Relaxed structures: Fm-3m Ca(111) on Fm-3m Cu(111)

3 cells of Ca(111) on 7 of Cu(111), with [1-21] along [2-31]; the film is strained by −1.8% and −1.8% in the plane and +0.5% along its normal. The learned potential PET-MAD placed the film on the substrate, for up to three pairs of terminations. DFT then relaxed up to 6 Å on each side of the interface, with the rest of the substrate held and the rest of the film rigid, and the same atoms of each slab alone.

The strained slab of Fm-3m Ca(111) alone (Ca12), relaxed in r2SCAN+rVV10:
12
Lattice="-1.262 6.5574 0 -5.0479 -4.3716 0 0 0 23.04" pbc="T T F"
Ca -5.391 -0.801 6.765
Ca -1.604 -0.073 6.763
Ca -4.128 2.842 6.763
Ca -4.964 -3 9.906
Ca -3.702 0.643 9.906
Ca -2.441 4.286 9.907
Ca -3.286 -1.557 13.114
Ca -5.81 1.358 13.114
Ca -2.024 2.086 13.114
Ca -5.397 -0.825 16.277
Ca -1.611 -0.096 16.277
Ca -4.135 2.818 16.277
